Relaxed structures from a DFT study of a vacancy of S in free-standing monolayer GeS (puckered)

They can include metastable forms and reference structures, such as a clean host or a free molecule. Learned potentials proposed many of the starting structures, and made any amorphous part.

A slab (Ge50S49, charge -1, net moment 1 μB), relaxed in HSE06:
99
Lattice="17.7165 0 0 0 23.2662 0 0 0 19" pbc="T T F"
Ge 0.14 23.008 7.864
Ge 10.723 23.175 8.237
Ge 14.302 23.206 8.212
Ge 17.688 4.662 8.295
Ge 14.044 4.798 8.314
Ge 0.03 18.511 8.301
Ge 10.696 18.499 8.347
Ge 14.226 18.5 8.331
S 1.887 21.431 8.325
Ge 7.194 23.128 8.251
Ge 3.652 23.157 8.341
Ge 10.547 4.625 8.389
Ge 3.603 18.603 8.393
Ge 7.159 18.553 8.391
S 15.819 3.213 8.516
Ge 6.937 4.512 8.468
Ge 3.525 9.242 8.545
Ge 7.003 9.229 8.543
Ge 0.008 9.287 8.508
Ge 10.531 9.312 8.515
Ge 14.131 9.338 8.494
Ge 0.024 13.912 8.487
Ge 3.56 13.933 8.514
Ge 7.078 13.944 8.528
Ge 10.625 13.919 8.509
Ge 14.179 13.9 8.486
S 5.45 21.493 8.492
S 8.985 21.536 8.546
S 12.511 21.593 8.532
S 16.039 21.56 8.504
S 12.369 3.077 8.596
Ge 3.362 4.363 8.556
S 1.472 2.856 8.691
S 8.799 2.984 8.662
S 8.922 16.906 8.707
S 12.463 16.896 8.703
S 15.977 16.884 8.664
S 1.833 16.962 8.693
S 5.206 2.855 8.791
S 5.254 7.605 8.85
S 1.753 7.659 8.824
S 8.79 7.655 8.812
S 12.33 7.746 8.758
S 15.907 7.726 8.753
S 1.793 12.319 8.828
S 8.838 12.331 8.836
S 12.392 12.3 8.809
S 15.961 12.306 8.804
S 5.36 16.978 8.752
S 5.318 12.33 8.851
Ge 0.389 1.14 9.99
S 10.725 0.633 10.52
S 14.318 0.691 10.472
S 0.043 19.29 10.543
S 3.581 0.291 10.635
S 7.185 0.507 10.557
S 17.63 5.305 10.647
S 14.092 5.381 10.647
S 7.18 19.309 10.635
S 10.739 19.289 10.601
S 14.26 19.314 10.591
S 3.565 19.428 10.646
S 10.581 5.3 10.7
Ge 1.755 21.047 10.656
Ge 16.005 2.453 10.786
S 3.443 5.184 10.814
S 7.019 5.218 10.763
S 3.528 9.988 10.835
S 7.053 9.98 10.83
S 10.588 10.001 10.816
S 14.153 10 10.801
S 17.706 9.992 10.807
S 14.205 14.642 10.763
S 0.033 14.682 10.755
S 3.565 14.707 10.782
S 7.11 14.705 10.802
S 10.661 14.661 10.785
Ge 12.494 20.928 10.838
Ge 16.044 20.929 10.8
Ge 5.382 21.033 10.836
Ge 8.887 2.152 10.912
Ge 12.517 2.23 10.852
Ge 8.956 20.901 10.866
Ge 5.221 1.898 11.028
Ge 12.327 6.944 11.026
Ge 15.901 6.924 11.021
Ge 1.793 16.327 11.001
Ge 5.341 16.33 11.049
Ge 8.904 16.311 11.021
Ge 12.445 16.269 11.016
Ge 15.97 16.287 10.981
Ge 1.701 6.83 11.09
Ge 5.223 6.778 11.115
Ge 8.781 6.843 11.074
Ge 1.763 11.597 11.117
Ge 5.296 11.594 11.136
Ge 8.817 11.6 11.122
Ge 12.376 11.603 11.1
Ge 15.939 11.601 11.096

A slab (Ge50S49, charge -2), relaxed in HSE06:
99
Lattice="17.7165 0 0 0 23.2662 0 0 0 19" pbc="T T F"
Ge 7.034 18.44 8.032
Ge 7.015 23.102 8.029
Ge 3.474 23.152 8.034
Ge 3.499 18.51 8.08
Ge 10.558 18.524 8.09
Ge 17.699 18.576 8.055
Ge 10.516 23.068 8.055
Ge 17.676 0.055 8.157
Ge 7.151 4.589 8.25
Ge 3.632 4.735 8.163
Ge 3.528 13.881 8.177
Ge 7.09 13.905 8.191
Ge 10.66 13.939 8.217
Ge 14.176 13.93 8.219
Ge 17.692 13.901 8.193
Ge 14.14 18.692 8.177
S 12.247 21.426 8.243
S 15.881 21.566 8.153
Ge 14.043 23.14 8.178
Ge 17.681 4.469 8.263
Ge 10.728 9.186 8.317
Ge 14.211 9.181 8.338
Ge 17.7 9.223 8.293
Ge 3.57 9.288 8.254
Ge 7.189 9.276 8.273
S 8.8 16.823 8.343
S 5.259 21.494 8.284
S 8.745 21.463 8.315
S 1.705 21.585 8.314
S 1.898 3.124 8.398
Ge 10.814 4.462 8.372
S 1.734 16.901 8.369
S 5.246 16.856 8.366
S 12.397 16.989 8.415
S 15.899 17.015 8.416
S 8.921 2.971 8.53
S 5.334 3.05 8.478
Ge 14.434 4.218 8.542
S 5.387 7.721 8.548
S 1.748 12.287 8.508
S 5.316 12.28 8.494
S 8.891 12.326 8.519
S 15.931 12.305 8.543
S 8.932 7.63 8.617
S 1.803 7.681 8.568
S 12.42 12.322 8.555
S 12.47 7.571 8.682
S 15.97 7.604 8.672
S 12.508 2.794 8.765
S 16.242 2.719 8.951
S 3.497 0.541 10.31
S 7.001 0.555 10.311
S 7.002 19.155 10.302
S 10.531 19.173 10.343
S 17.699 19.324 10.292
S 10.477 0.413 10.379
S 3.506 14.631 10.443
S 17.687 14.685 10.45
S 3.494 19.234 10.353
S 14.167 19.432 10.433
Ge 16.011 21.137 10.443
S 13.987 0.097 10.503
Ge 17.265 1.017 10.54
S 7.131 5.309 10.547
S 3.623 5.379 10.493
S 3.563 10.018 10.54
S 7.133 10.034 10.548
S 7.057 14.634 10.458
S 10.63 14.708 10.477
S 14.167 14.724 10.471
S 10.691 5.233 10.646
S 0.113 5.303 10.572
S 0.013 10.009 10.567
S 10.668 10.014 10.574
S 14.194 10.01 10.599
Ge 5.274 20.821 10.579
Ge 8.782 20.753 10.617
Ge 1.729 20.929 10.561
Ge 12.347 21.007 10.595
Ge 5.18 2.135 10.72
Ge 8.797 2.061 10.748
Ge 1.813 2.294 10.664
S 14.267 5.21 10.747
Ge 1.751 16.29 10.67
Ge 5.277 16.253 10.679
Ge 8.819 16.304 10.662
Ge 15.938 16.346 10.702
Ge 12.389 16.36 10.706
Ge 5.375 6.947 10.83
Ge 1.78 11.621 10.81
Ge 5.336 11.632 10.794
Ge 8.902 11.641 10.815
Ge 12.43 11.626 10.848
Ge 15.961 11.62 10.841
Ge 12.413 1.756 10.948
Ge 1.832 6.928 10.862
Ge 8.924 6.857 10.896
Ge 12.488 6.802 10.971
Ge 16.039 6.827 10.966

A slab (Ge50S49, charge -2), relaxed in HSE06:
99
Lattice="17.7165 0 0 0 23.2662 0 0 0 19" pbc="T T F"
Ge 3.611 9.346 7.922
Ge 7.218 9.311 7.938
Ge 10.682 13.929 7.891
Ge 3.539 13.985 7.914
Ge 7.134 13.953 7.88
Ge 7.059 18.491 7.928
Ge 0.049 4.659 7.994
Ge 3.709 4.758 8.005
Ge 10.739 9.198 7.994
Ge 14.203 9.206 8.006
Ge 0.006 9.28 7.959
Ge 14.196 13.955 7.952
Ge 17.701 13.976 7.963
Ge 10.592 18.59 8.029
Ge 7.173 4.548 8.144
S 5.321 16.83 8.115
Ge 3.54 18.552 8.078
S 1.833 7.74 8.245
S 5.412 7.766 8.241
S 8.92 12.312 8.151
S 12.454 12.322 8.213
S 15.952 12.332 8.229
S 1.766 12.358 8.199
S 5.324 12.358 8.151
S 8.859 16.897 8.177
Ge 14.141 18.694 8.228
Ge 17.699 18.708 8.228
Ge 6.921 23.118 8.184
Ge 3.414 23.227 8.204
S 1.908 3.227 8.311
Ge 14.306 4.305 8.318
Ge 10.795 4.393 8.277
S 15.988 7.648 8.34
S 8.941 7.654 8.324
S 1.691 16.98 8.288
S 12.401 17.004 8.271
Ge 10.537 23.136 8.265
S 12.479 7.581 8.379
S 15.93 17.071 8.399
S 8.73 21.535 8.428
S 16.25 2.902 8.548
S 5.338 3.049 8.466
S 5.152 21.531 8.483
S 12.307 21.531 8.533
S 1.56 21.782 8.522
S 8.899 2.928 8.558
Ge 14.097 23.256 8.702
S 12.496 2.792 8.814
S 15.898 21.626 8.85
Ge 17.598 22.872 9.89
S 0.037 10.048 10.231
S 10.686 10.035 10.241
S 3.591 10.078 10.199
S 7.146 10.092 10.201
S 3.54 14.649 10.201
S 7.101 14.584 10.159
S 10.642 14.608 10.175
S 14.165 14.644 10.242
S 7.026 19.078 10.242
S 0.125 5.444 10.295
S 3.652 5.54 10.286
S 14.211 10.023 10.263
S 17.7 14.623 10.254
S 3.569 18.93 10.349
S 10.508 19.131 10.336
S 3.382 0.741 10.444
S 7.141 5.439 10.378
Ge 5.323 16.284 10.43
S 6.926 0.612 10.455
S 14.297 5.319 10.497
S 10.692 5.354 10.477
Ge 12.446 11.64 10.514
Ge 15.972 11.642 10.521
Ge 1.801 11.671 10.488
Ge 5.361 11.702 10.451
Ge 8.928 11.685 10.458
Ge 8.849 16.202 10.465
Ge 12.375 16.248 10.535
S 14.013 19.14 10.549
S 10.423 0.497 10.572
Ge 17.045 1.923 10.615
Ge 1.847 2.679 10.636
Ge 8.936 6.998 10.642
Ge 1.853 7.091 10.561
Ge 5.411 7.116 10.56
Ge 15.937 16.228 10.624
Ge 1.768 16.261 10.551
S 17.711 19.231 10.57
Ge 12.504 6.917 10.696
Ge 16.039 6.973 10.655
Ge 5.175 20.588 10.704
Ge 8.723 20.697 10.667
Ge 8.728 2.14 10.83
Ge 5.159 2.267 10.764
Ge 12.253 20.8 10.796
Ge 1.506 21.104 10.841
S 13.897 0.275 10.98
Ge 15.874 20.701 11.033
Ge 12.315 1.94 11.12

A slab (Ge50S49, charge +2), relaxed in rev-vdW-DF2:
99
Lattice="18.3517 0 0 0 21.881 0 0 0 19" pbc="T T F"
Ge 3.685 4.368 8.129
Ge 7.371 4.428 8.147
Ge 14.657 4.369 8.14
Ge 18.345 4.429 8.062
Ge 3.673 8.768 8.113
Ge 14.672 8.765 8.118
Ge 18.348 8.778 8.138
Ge 7.334 0.025 8.207
Ge 11.011 0.027 8.21
Ge 10.974 4.427 8.151
Ge 7.309 8.729 8.156
Ge 11.037 8.726 8.159
Ge 3.678 13.124 8.17
Ge 7.363 13.115 8.176
Ge 10.984 13.113 8.179
Ge 14.667 13.119 8.172
Ge 18.347 13.114 8.156
Ge 3.629 17.524 8.216
Ge 14.718 17.529 8.22
Ge 18.348 17.476 8.221
Ge 7.317 17.6 8.24
Ge 11.03 17.603 8.241
Ge 3.648 0.183 8.295
Ge 14.694 0.19 8.302
S 1.758 2.706 8.324
S 16.586 2.704 8.338
S 5.524 2.769 8.377
S 12.821 2.769 8.39
S 5.456 7.035 8.371
S 12.89 7.031 8.374
S 1.853 7.131 8.36
S 9.172 7.113 8.351
S 16.493 7.128 8.364
S 9.174 11.42 8.441
S 1.837 11.472 8.396
S 5.534 11.492 8.416
S 12.812 11.488 8.422
S 16.508 11.47 8.399
S 9.172 2.779 8.451
S 1.825 15.854 8.469
S 5.471 15.93 8.469
S 12.877 15.934 8.47
S 16.519 15.856 8.47
S 9.174 15.991 8.483
S 9.173 20.256 8.48
S 5.42 20.356 8.528
S 12.925 20.359 8.534
S 1.701 20.514 8.558
S 16.642 20.519 8.558
Ge 18.349 0.05 9.365
S -0.001 5.027 10.432
S 3.561 4.778 10.54
S 14.783 4.781 10.548
S 7.336 4.993 10.525
S 11.003 4.996 10.528
S 7.309 9.21 10.538
S 11.037 9.205 10.541
S 3.679 9.306 10.483
S 14.667 9.301 10.487
S 18.35 9.269 10.51
S 3.677 13.634 10.543
S 14.667 13.634 10.544
S 18.348 13.623 10.537
S 7.35 13.7 10.537
S 10.996 13.702 10.538
S 7.343 0.597 10.568
S 10.998 0.598 10.572
S 3.645 0.832 10.647
S -0.002 18.037 10.608
S 3.599 18.12 10.594
S 7.292 18.133 10.613
S 11.052 18.133 10.616
S 14.75 18.125 10.599
S 14.698 0.835 10.656
Ge 1.998 2.631 10.704
Ge 16.342 2.635 10.716
Ge 1.829 6.623 10.72
Ge 5.509 6.575 10.724
Ge 12.83 6.58 10.727
Ge 16.52 6.623 10.725
Ge 9.17 6.663 10.737
Ge 9.17 2.224 10.828
Ge 5.608 2.335 10.78
Ge 12.733 2.334 10.792
Ge 9.173 10.844 10.791
Ge 1.834 10.933 10.76
Ge 5.499 10.929 10.777
Ge 12.846 10.923 10.782
Ge 16.512 10.93 10.762
Ge 16.512 15.25 10.83
Ge 1.832 15.251 10.83
Ge 5.498 15.3 10.82
Ge 12.848 15.302 10.82
Ge 9.172 15.354 10.829
Ge 1.795 19.665 10.938
Ge 16.555 19.669 10.937
Ge 5.476 19.772 10.879
Ge 9.172 19.756 10.854
Ge 12.868 19.774 10.885

A slab (Ge98S97, charge +2), relaxed in r2SCAN+rVV10:
195
Lattice="24.7314 0 0 0 32.2437 0 0 0 19" pbc="T T F"
Ge 21.106 32.228 7.884
Ge 0.022 4.608 7.983
Ge 17.614 4.574 7.991
Ge 21.176 4.576 7.957
S 23.02 30.64 7.994
Ge 17.582 32.22 8.034
S 23.004 2.93 8.088
Ge 14.092 4.575 8.072
Ge 0.018 9.163 8.149
Ge 14.129 9.185 8.139
Ge 17.656 9.165 8.1
Ge 21.169 9.193 8.082
Ge 14.076 32.19 8.15
S 19.43 2.948 8.224
Ge 3.565 4.524 8.174
Ge 7.13 4.606 8.211
Ge 10.603 4.582 8.165
Ge 3.546 9.118 8.217
Ge 7.032 9.103 8.249
Ge 10.601 9.195 8.189
Ge 17.652 13.789 8.24
Ge 21.201 13.771 8.235
Ge 0.069 27.479 8.182
Ge 21.247 27.61 8.238
Ge 10.558 32.195 8.24
Ge 7.035 0.025 8.345
S 15.872 2.955 8.328
S 19.434 7.533 8.348
S 22.947 7.566 8.341
Ge 3.544 13.748 8.309
Ge 7.061 13.744 8.323
Ge 10.573 13.743 8.304
Ge 0.013 13.755 8.262
Ge 14.117 13.777 8.269
Ge 21.2 18.354 8.337
Ge 21.201 22.944 8.35
Ge 14.13 27.62 8.329
Ge 17.683 27.647 8.3
S 19.407 30.625 8.339
S 1.704 2.909 8.447
S 12.35 2.957 8.44
S 15.894 7.548 8.383
S 12.363 7.57 8.436
Ge 0.012 18.346 8.36
Ge 3.544 18.354 8.399
Ge 7.07 18.37 8.422
Ge 10.592 18.384 8.412
Ge 14.116 18.385 8.383
Ge 17.653 18.373 8.351
Ge 0.007 22.929 8.367
Ge 3.545 22.949 8.418
Ge 7.059 22.985 8.439
Ge 10.587 23.021 8.441
Ge 14.133 23.03 8.422
Ge 17.679 22.996 8.383
Ge 3.514 27.598 8.355
Ge 10.577 27.635 8.373
Ge 7.028 27.656 8.399
Ge 3.49 0.283 8.529
S 5.343 2.969 8.525
S 8.844 2.973 8.538
S 5.258 7.426 8.534
S 1.773 7.503 8.461
S 8.835 7.549 8.488
S 1.774 12.125 8.549
S 12.357 12.143 8.548
S 22.97 12.138 8.502
S 15.892 12.162 8.51
S 19.422 12.165 8.489
S 15.872 30.604 8.477
S 5.3 12.121 8.594
S 8.811 12.105 8.587
S 22.968 16.743 8.63
S 15.883 16.77 8.649
S 19.423 16.756 8.621
S 1.798 25.932 8.64
S 22.976 26 8.598
S 8.765 30.622 8.636
S 12.325 30.591 8.559
S 1.777 16.739 8.666
S 5.309 16.749 8.697
S 8.836 16.763 8.703
S 12.355 16.77 8.682
S 22.965 21.346 8.676
S 1.773 21.351 8.715
S 15.905 21.422 8.722
S 19.429 21.37 8.683
S 5.268 26.039 8.721
S 12.356 26.036 8.702
S 15.936 26.048 8.681
S 8.787 26.059 8.728
S 19.496 26.087 8.68
S 5.306 21.365 8.758
S 8.831 21.405 8.767
S 12.366 21.432 8.751
S 5.148 30.791 8.763
S 1.589 30.958 8.899
Ge 24.336 32.016 9.357
S 21.296 0.687 10.2
S 17.707 0.729 10.319
Ge 23.224 2.064 10.251
S 17.678 5.196 10.308
S 21.21 5.158 10.275
S 24.633 5.236 10.301
Ge 23.128 29.958 10.311
S 14.159 0.703 10.435
S 14.154 5.247 10.382
S 17.673 9.792 10.419
S 21.182 9.795 10.405
S 10.631 0.695 10.532
Ge 19.469 2.347 10.535
S 3.426 5.077 10.535
S 7.105 5.285 10.532
S 10.637 5.282 10.469
S 3.514 9.772 10.519
S 10.611 9.8 10.514
S 14.15 9.806 10.462
S 24.711 9.774 10.463
S 24.72 28.316 10.493
S 21.31 28.618 10.538
S 7.1 0.755 10.637
Ge 19.439 6.79 10.629
Ge 22.88 6.858 10.622
S 7.04 9.747 10.558
S 3.528 14.387 10.626
S 7.067 14.392 10.638
S 10.597 14.386 10.621
S 14.134 14.401 10.593
S 17.662 14.408 10.566
S 21.193 14.393 10.558
S 24.723 14.384 10.583
S 14.16 28.389 10.615
S 17.746 28.468 10.571
Ge 15.911 2.333 10.652
Ge 1.666 6.811 10.74
Ge 15.928 6.838 10.676
Ge 12.419 6.883 10.74
S 3.528 19.028 10.716
S 7.071 19.044 10.737
S 17.665 19.046 10.667
S 21.194 19.026 10.655
S 24.724 19.021 10.677
S 10.608 19.07 10.724
S 14.138 19.073 10.695
S 3.517 23.687 10.728
S 7.045 23.733 10.738
S 21.214 23.694 10.655
S 24.716 23.678 10.673
S 10.592 23.761 10.739
S 14.158 23.766 10.721
S 17.707 23.751 10.686
S 3.478 28.373 10.668
S 7.002 28.41 10.699
S 10.584 28.378 10.669
Ge 19.407 30.192 10.701
S 3.507 1.076 10.793
Ge 12.402 2.315 10.762
Ge 1.932 2.895 10.796
Ge 5.309 6.819 10.82
Ge 8.906 6.913 10.801
Ge 1.741 11.388 10.83
Ge 12.389 11.413 10.835
Ge 15.919 11.408 10.792
Ge 19.423 11.407 10.768
Ge 22.94 11.396 10.782
Ge 15.901 30.032 10.827
Ge 8.919 2.332 10.866
Ge 5.481 2.494 10.896
Ge 5.282 11.382 10.876
Ge 8.826 11.378 10.872
Ge 15.899 16.009 10.933
Ge 19.431 16.004 10.909
Ge 22.957 15.991 10.918
Ge 22.968 25.282 10.941
Ge 12.368 29.987 10.897
Ge 1.754 15.988 10.952
Ge 5.296 15.992 10.981
Ge 8.837 15.995 10.984
Ge 12.366 15.995 10.961
Ge 1.754 20.621 11.021
Ge 19.437 20.635 10.985
Ge 22.958 20.621 10.985
Ge 12.374 20.678 11.043
Ge 15.913 20.663 11.015
Ge 1.75 25.268 10.976
Ge 5.271 25.311 11.039
Ge 19.48 25.316 10.991
Ge 8.812 25.352 11.04
Ge 12.373 25.366 11.019
Ge 15.934 25.365 10.996
Ge 5.249 30.001 11.034
Ge 8.818 29.992 10.961
Ge 5.295 20.633 11.058
Ge 8.833 20.66 11.062
Ge 1.728 29.868 11.116

A slab (Ge50S49, charge +1, net moment 1 μB), relaxed in r2SCAN+rVV10:
99
Lattice="17.6653 0 0 0 23.0312 0 0 0 19" pbc="T T F"
Ge 17.494 22.739 7.898
S 16.015 3.092 8.143
Ge 0.08 4.769 8.069
Ge 14.134 22.867 8.112
Ge 14.14 4.653 8.2
Ge 10.608 0.006 8.321
Ge 3.451 0.103 8.341
Ge 3.611 4.634 8.288
Ge 7.11 4.579 8.332
Ge 10.618 4.574 8.289
Ge 0.02 18.297 8.34
Ge 7.038 0.045 8.377
S 1.746 3.051 8.424
Ge 7.094 9.143 8.442
Ge 0.032 9.241 8.369
Ge 3.594 9.208 8.413
Ge 10.604 9.166 8.415
Ge 14.12 9.221 8.37
Ge 0.016 13.767 8.424
Ge 14.117 13.775 8.432
Ge 14.1 18.32 8.362
Ge 3.515 18.391 8.411
Ge 10.582 18.412 8.444
S 15.853 21.157 8.359
S 12.443 2.971 8.461
Ge 3.57 13.769 8.461
Ge 7.077 13.778 8.484
Ge 10.577 13.783 8.476
Ge 7.045 18.455 8.464
S 8.868 2.948 8.607
S 5.312 2.971 8.6
S 1.806 7.616 8.644
S 15.914 7.623 8.603
S 12.361 21.389 8.635
S 5.316 7.532 8.709
S 8.86 7.524 8.708
S 12.387 7.562 8.659
S 1.793 12.166 8.743
S 15.899 12.172 8.725
S 1.796 16.732 8.716
S 15.892 16.737 8.684
S 1.651 21.536 8.689
S 5.208 21.521 8.709
S 8.818 21.468 8.699
S 5.329 12.158 8.787
S 8.829 12.161 8.792
S 12.347 12.175 8.757
S 5.292 16.837 8.791
S 8.802 16.846 8.804
S 12.325 16.767 8.761
Ge 16.678 1.505 9.685
S 14.549 0.737 10.343
S 0.004 5.245 10.431
S 14.206 5.183 10.523
S 10.758 0.752 10.597
S 3.321 0.872 10.618
S 3.508 5.193 10.618
S 10.669 5.172 10.616
S 17.652 19.058 10.627
S 7.054 0.748 10.672
Ge 12.624 2.346 10.749
Ge 1.526 2.518 10.695
S 7.093 5.199 10.657
S 0.011 9.848 10.69
S 3.551 9.833 10.731
S 10.618 9.814 10.73
S 14.143 9.841 10.691
S 0.003 14.463 10.729
S 14.129 14.471 10.737
S 14.148 19.108 10.654
S 3.466 19.194 10.698
S 7.023 19.237 10.745
S 10.604 19.186 10.732
S 7.084 9.797 10.754
S 3.545 14.47 10.766
S 7.062 14.504 10.785
S 10.581 14.49 10.782
Ge 15.918 20.698 10.756
Ge 8.912 2.324 10.93
Ge 5.263 2.377 10.927
Ge 1.747 6.838 10.909
Ge 12.436 6.785 10.933
Ge 15.922 6.843 10.866
Ge 5.309 6.799 10.99
Ge 8.891 6.787 10.989
Ge 1.781 11.449 11.038
Ge 12.374 11.439 11.047
Ge 15.905 11.455 11.02
Ge 1.77 16.069 11.034
Ge 15.899 16.073 11.011
Ge 1.662 20.713 11
Ge 5.23 20.828 11.014
Ge 8.831 20.819 11.015
Ge 12.405 20.751 10.966
Ge 5.326 11.425 11.078
Ge 8.847 11.412 11.08
Ge 5.289 16.099 11.091
Ge 8.824 16.111 11.102
Ge 12.362 16.081 11.068

A slab (Ge50S49, charge +1, net moment 1 μB), relaxed in rev-vdW-DF2:
99
Lattice="18.3517 0 0 0 21.881 0 0 0 19" pbc="T T F"
Ge 0.02 4.51 8.047
Ge 14.677 21.77 7.999
S 16.522 2.884 8.052
Ge 11.023 4.394 8.147
Ge 14.647 4.495 8.08
Ge 18.203 21.823 8.074
Ge 11.018 0.002 8.177
Ge 3.696 4.394 8.217
Ge 7.397 4.424 8.22
Ge 0.015 8.809 8.248
Ge 14.661 8.83 8.219
Ge 0.039 17.433 8.247
Ge 14.675 17.449 8.24
Ge 7.327 0.03 8.252
Ge 3.625 0.161 8.332
S 12.883 2.766 8.288
Ge 7.33 8.714 8.318
Ge 3.683 8.751 8.298
Ge 11.011 8.804 8.266
Ge 0.023 13.124 8.295
Ge 3.701 13.119 8.342
Ge 7.324 13.119 8.343
Ge 10.959 13.128 8.322
Ge 14.671 13.136 8.279
Ge 3.642 17.525 8.332
Ge 10.994 17.523 8.294
Ge 7.31 17.576 8.344
S 16.53 20.103 8.273
S 9.201 2.75 8.435
S 1.78 2.752 8.377
S 5.543 2.784 8.446
S 16.508 7.185 8.409
S 12.854 20.212 8.419
S 5.472 7.021 8.52
S 1.847 7.131 8.493
S 9.19 7.119 8.488
S 12.844 7.166 8.457
S 12.811 11.511 8.53
S 16.522 11.494 8.517
S 12.823 15.847 8.544
S 16.534 15.831 8.505
S 9.173 20.263 8.495
S 1.863 11.483 8.555
S 5.523 11.466 8.607
S 9.132 11.457 8.586
S 1.871 15.814 8.565
S 5.477 15.933 8.616
S 9.137 15.931 8.596
S 5.423 20.345 8.574
S 1.721 20.469 8.686
Ge 17.059 1.668 10.01
S 14.91 0.608 10.309
S 18.275 4.926 10.443
S 11.137 0.601 10.516
S 11.073 4.889 10.524
S 14.711 4.892 10.462
S 7.398 0.6 10.601
Ge 13.025 2.263 10.636
S 3.569 4.775 10.634
S 7.39 4.935 10.606
S 11.014 9.283 10.644
S 14.673 9.311 10.596
S 18.348 9.282 10.621
S 14.676 13.664 10.643
S 18.345 18.02 10.601
S 11.042 18.13 10.643
S 14.718 18.078 10.592
S 3.672 0.818 10.673
Ge 2.007 2.609 10.743
S 7.322 9.188 10.694
S 3.67 9.258 10.664
S 0.001 13.653 10.662
S 3.685 13.658 10.707
S 7.329 13.708 10.699
S 10.979 13.682 10.682
S 3.608 18.142 10.693
S 7.315 18.173 10.695
Ge 16.541 19.697 10.689
Ge 9.287 2.216 10.802
Ge 5.638 2.312 10.834
Ge 1.744 6.527 10.828
Ge 12.896 6.532 10.802
Ge 9.266 6.556 10.84
Ge 16.481 6.581 10.751
Ge 12.886 19.749 10.808
Ge 5.548 6.523 10.854
Ge 1.835 10.912 10.909
Ge 9.158 10.873 10.936
Ge 12.844 10.945 10.888
Ge 16.511 10.938 10.875
Ge 1.839 15.286 10.931
Ge 9.16 15.344 10.95
Ge 12.835 15.306 10.904
Ge 16.518 15.297 10.883
Ge 5.471 19.798 10.929
Ge 9.196 19.789 10.872
Ge 5.506 10.875 10.955
Ge 5.492 15.326 10.97
Ge 1.749 19.68 11.001
